Relaxed point defects in Ag5LaF8 (I-4m2)

Each is one defect in a periodic cell, named by the atoms that it adds and removes. Nearby atoms may have rearranged, and its site needn't be the most stable one. Unless it was free, the lattice is the bulk crystal's, which may come from another functional.

Ge in place of one La atom (Ag20F32GeLa3, charge +1), loosely relaxed in r2SCAN:
56
Lattice="0 -7.5719 7.46 7.5719 0 7.46 -7.5719 0 7.46" pbc="T T T"
F -0.003 -1.471 2.581
Ag 0.001 -1.755 4.967
La -3.785 -0.009 5.627
La 3.786 -0.001 5.625
Ag -1.969 -3.805 6.025
Ag 1.959 -3.789 6.022
F -3.614 -2.202 6.532
F 3.627 -2.202 6.521
F 0.009 -5.048 7.321
F 0.012 -2.534 7.317
F -5.278 -0.054 7.621
F 5.278 -0.053 7.618
F -1.822 -3.789 8.578
F 1.824 -3.79 8.602
Ge 0 -3.789 8.705
Ag -3.695 -1.908 8.831
Ag 3.706 -1.895 8.831
F -0.009 -5.188 9.833
F -0.009 -2.387 9.832
Ag -1.786 -7.466 9.893
Ag 1.789 -7.468 9.895
Ag -1.784 -0.104 9.894
Ag 1.781 -0.106 9.89
F -3.91 -1.363 11.042
F -3.905 -6.208 11.051
F 3.918 -6.17 11.061
Ag -3.816 -3.784 11.125
Ag 3.816 -3.786 11.131
F 3.915 -1.401 11.06
F -6.185 -3.777 11.301
F 6.24 -3.771 11.333
F -1.65 -3.786 11.639
F 1.623 -3.793 11.643
F 1.514 -0.138 12.25
F -1.512 -7.436 12.26
F 1.513 -7.44 12.255
Ag -0.007 -5.484 12.333
Ag -0.009 -2.09 12.329
F -1.516 -0.137 12.254
Ag -2.011 -3.789 13.843
Ag 2.015 -3.79 13.828
F -3.952 -5.378 13.981
F 3.945 -5.383 14.008
Ag -0.003 -7.521 14.772
F -0.022 -5.181 14.805
F 0.004 -2.406 14.794
Ag 0 -0.064 14.779
F -2.297 -7.522 15.084
F 2.291 -7.54 15.08
F 2.341 -3.791 16.149
F -2.346 -3.785 16.183
Ag -3.867 -5.679 16.288
Ag 3.868 -5.674 16.305
La 0.003 -3.786 16.75
F 0.001 -6.093 17.525
Ag -0.002 -5.823 19.901

Ge in place of one La atom (Ag20F32GeLa3, charge -1), loosely relaxed in r2SCAN:
56
Lattice="0 -7.5719 7.46 7.5719 0 7.46 -7.5719 0 7.46" pbc="T T T"
F -0.046 -1.55 2.688
Ag -0.027 -1.778 5.064
La -3.79 -0.014 5.632
Ag -1.816 -3.8 6.107
Ag 1.819 -3.767 6.11
F 3.682 -2.254 6.321
F -3.642 -2.266 6.378
F 0.072 -5.12 7.377
F 0.05 -2.443 7.381
Ag 0.047 -0.012 7.503
F 5.223 -0.089 7.619
F -5.107 -0.173 7.728
F -2.034 -3.796 8.478
F 2.084 -3.769 8.57
Ag -3.601 -2.008 8.795
Ag 3.666 -1.921 8.752
Ge 0.036 -3.788 9.014
Ag -1.854 -7.488 9.919
F -0.035 -5.956 9.929
F -0.021 -1.626 9.943
Ag -1.822 -0.098 9.928
Ag 1.75 -7.415 10.023
Ag 1.779 -0.157 10.013
F -4.034 -6.268 11.012
F 4.015 -6.188 11.043
F -4.102 -1.299 10.998
Ag -3.862 -3.784 11.116
Ag 3.806 -3.799 11.084
F 3.914 -1.406 11.067
F -6.151 -3.77 11.284
F 6.177 -3.806 11.328
F -1.663 -3.784 11.443
F 1.54 -3.817 11.443
F -1.53 -7.456 12.332
Ag -0.053 -5.497 12.341
Ag -0.025 -2.095 12.346
F -1.515 -0.154 12.349
F 1.466 -7.432 12.506
F 1.469 -0.126 12.5
La 3.787 -7.565 13.08
Ag -1.974 -3.804 13.717
Ag 1.975 -3.775 13.671
F -3.932 -5.318 13.782
F 3.893 -5.309 13.831
F -0.03 -5.226 14.796
F -0.026 -2.349 14.795
Ag -7.515 -7.559 14.958
F -2.363 -7.414 15.095
F 2.465 -7.458 15.172
F 2.265 -3.789 16.011
F -2.313 -3.79 16.079
Ag -3.967 -5.641 16.208
Ag 3.941 -5.575 16.251
La -0.01 -3.788 16.773
F 0.004 -6.026 17.606
Ag -0.034 -5.802 19.982
